Relaxed structures: Si0.9375Ge0.0625/Si0.875Sn0.125 on Si0.625Ge0.375(001)

Each layer is strained to the substrate's lattice, and an alloy is one quasirandom cell.

Bulk Si0.875Sn0.125, strained in its (001) plane (28 Si and 4 Sn atoms), relaxed in r2SCAN+rVV10:
32
Lattice="7.798 0 0 0 7.798 0 0 0 11.2103" pbc="T T T"
Si 0.022 0.005 0.701
Si 0.041 3.907 0.722
Si 3.879 7.715 0.832
Si 3.865 3.988 0.854
Si 1.913 3.912 2.128
Si 5.889 3.934 2.105
Si 1.912 7.781 2.131
Si 5.888 7.76 2.104
Si 5.965 1.947 3.407
Si 1.835 1.964 3.383
Si 1.929 5.823 3.502
Si 5.87 5.846 3.531
Si 0.039 1.966 4.845
Sn 3.867 1.962 4.855
Si 0.022 5.828 4.869
Si 3.877 5.816 4.883
Si 0.133 7.789 6.145
Si 0.028 3.906 6.248
Si 3.751 7.682 6.281
Si 3.885 3.989 6.383
Sn 5.881 0.065 7.603
Si 5.894 3.851 7.609
Si 1.915 3.933 7.711
Si 1.897 7.756 7.702
Si 1.84 1.947 9.001
Si 5.976 2.076 9.093
Si 1.919 5.845 9.144
Sn 5.849 5.749 9.258
Si 0.031 1.976 10.52
Sn 3.886 1.968 10.522
Si 0.132 5.842 10.637
Si 3.749 5.838 10.654

A superlattice of the two layers (2 Ge, 89 Si and 5 Sn atoms), relaxed in r2SCAN:
96
Lattice="7.798 0 0 0 7.798 0 0 0 32.9828" pbc="T T T"
Si 7.782 0.005 0.638
Si 7.784 3.9 0.625
Si 3.907 4.027 0.713
Si 3.908 7.677 0.728
Si 1.929 3.922 1.998
Si 5.864 3.927 2.026
Si 1.929 7.779 2.013
Si 5.864 7.774 2.037
Si 1.954 1.958 3.334
Si 5.84 1.953 3.352
Si 1.917 5.843 3.379
Si 5.877 5.848 3.405
Si 0.005 1.956 4.689
Si 3.891 1.955 4.705
Si 3.89 5.844 4.708
Si 0.007 5.844 4.76
Si 3.872 0.001 6.047
Si 0.026 0.018 6.054
Si 0.002 3.881 6.077
Si 3.896 3.899 6.07
Si 1.948 0.009 7.422
Ge 5.849 0.008 7.421
Si 1.948 3.889 7.423
Si 5.849 3.89 7.423
Si 1.952 1.95 8.784
Si 5.846 1.974 8.806
Si 1.925 5.846 8.757
Si 5.873 5.822 8.78
Si 0.006 1.953 10.14
Si 3.893 1.953 10.141
Si 0.006 5.841 10.14
Ge 3.893 5.841 10.141
Si 0.004 0 11.486
Si 3.897 0.027 11.503
Si 0.009 3.895 11.5
Si 3.892 3.867 11.517
Si 1.95 0.005 12.849
Si 5.85 0.006 12.833
Si 5.85 3.886 12.844
Si 1.95 3.887 12.864
Si 1.945 1.942 14.221
Si 5.857 1.94 14.202
Si 1.962 5.849 14.192
Si 5.838 5.851 14.166
Si 7.787 5.85 15.496
Si 3.91 1.939 15.557
Si 7.792 1.938 15.571
Si 3.913 5.85 15.551
Si 3.921 3.896 16.897
Si 7.781 3.932 16.862
Si 3.911 7.791 16.921
Si 7.793 7.754 16.887
Si 1.935 3.926 18.181
Si 1.936 7.758 18.24
Si 5.87 3.913 18.267
Si 5.87 7.771 18.274
Si 1.834 1.973 19.465
Si 5.97 1.944 19.579
Si 1.964 5.807 19.614
Si 5.842 5.84 19.672
Si 0.063 1.968 20.977
Sn 3.847 1.966 20.985
Si 0.032 5.82 20.973
Si 3.874 5.809 21.041
Si 0.145 7.78 22.27
Si 0.037 3.91 22.38
Si 3.746 7.688 22.423
Si 3.882 3.981 22.533
Sn 5.889 0.066 23.74
Si 5.9 3.851 23.751
Si 1.896 7.753 23.847
Si 1.914 3.935 23.857
Si 1.838 1.948 25.145
Si 5.979 2.078 25.243
Si 1.92 5.844 25.292
Sn 5.849 5.748 25.413
Si 0.037 1.983 26.671
Sn 3.88 1.976 26.675
Si 0.141 5.84 26.794
Si 3.74 5.835 26.815
Si 0.027 0.012 28.058
Si 0.058 3.908 28.102
Si 3.843 3.989 28.239
Si 3.869 7.719 28.195
Si 5.889 7.763 29.447
Si 1.904 0 29.508
Si 5.89 3.943 29.454
Si 1.905 3.91 29.563
Si 5.961 1.952 30.736
Si 1.831 1.941 30.83
Si 1.915 5.866 30.908
Si 5.88 5.856 30.875
Sn 3.922 1.947 32.249
Si 7.771 1.947 32.239
Si 3.905 5.859 32.23
Si 7.787 5.858 32.274
